Relaxed point defects in KNbTeO6 (P312)

Each is one defect in a periodic cell, named by the atoms that it adds and removes. Nearby atoms may have rearranged, and its site needn't be the most stable one. Unless it was free, the lattice is the bulk crystal's, which may come from another functional.

One O vacancy (K8Nb8O47Te8), relaxed in r2SCAN:
71
Lattice="5.3067 9.1914 0 5.3067 -9.1914 0 0 0 -11.7367" pbc="T T T"
K 2.701 -4.357 -11.668
K 5.366 -0.227 -11.72
O 4.264 2.053 -10.369
O 6.845 -6.352 -10.072
O 7.088 2.825 -10.079
O 4.824 4.798 -10.081
O 7.475 0.032 -9.96
O 4.32 -7.447 -9.902
O 6.859 -2.66 -9.878
O 4.718 -4.44 -9.786
O 4.402 7.506 -9.761
O 1.68 -2.615 -9.659
O 4.237 -1.74 -9.49
Nb 5.342 3.08 -9.212
Te 2.64 1.566 -9.091
Te 7.994 1.561 -8.915
Nb 5.345 -6.091 -8.769
Te 5.338 6.136 -8.775
Te 5.396 -3.036 -8.685
Nb 8.005 -1.481 -8.713
Nb 2.742 -1.787 -8.09
O 6.34 1.768 -7.983
O 3.746 2.646 -7.991
O 5.859 4.55 -7.852
O 8.94 2.828 -7.796
O 3.685 6.275 -7.769
O 6.107 -4.541 -7.735
O 8.518 0.112 -7.701
O 1.152 1.929 -7.748
O 6.376 -1.789 -7.589
O 3.046 -0.163 -7.411
O 6.222 7.22 -7.405
O 3.904 -3.059 -7.324
K 5.357 -9.022 -5.89
K 5.314 0.242 -5.916
K 2.817 4.358 -5.929
K 7.79 4.337 -5.815
O 6.878 -2.909 -4.097
O 4.317 -1.813 -4.066
O 7.351 0.033 -4.097
O 4.344 7.335 -4.111
O 6.885 -6.428 -3.992
O 4.649 -4.573 -3.994
O 2.063 0.046 -4.043
O 4.184 1.824 -3.957
O 9.459 1.812 -4.033
O 4.751 4.59 -3.963
O 6.917 6.312 -4.018
O 6.862 2.738 -3.946
Nb 7.963 -1.575 -3.141
Te 5.298 -3.078 -2.971
Nb 2.664 -1.529 -3.007
Nb 5.237 -6.141 -2.874
Te 2.599 1.531 -2.914
Te 7.904 1.497 -2.929
Te 5.318 6.111 -2.94
Nb 5.255 3.048 -2.729
O 3.752 -2.762 -1.853
O 6.347 -1.848 -1.938
O 8.502 -0.021 -1.929
O 3.723 6.405 -1.909
O 6.312 7.379 -1.883
O 5.849 -4.561 -1.843
O 3.199 0.038 -1.848
O 1.003 1.721 -1.836
O 6.331 1.693 -1.792
O 8.905 2.721 -1.801
O 3.557 2.791 -1.78
O 5.869 4.649 -1.767
K 10.397 -0.062 -0.084
K 7.913 -4.455 -0.013
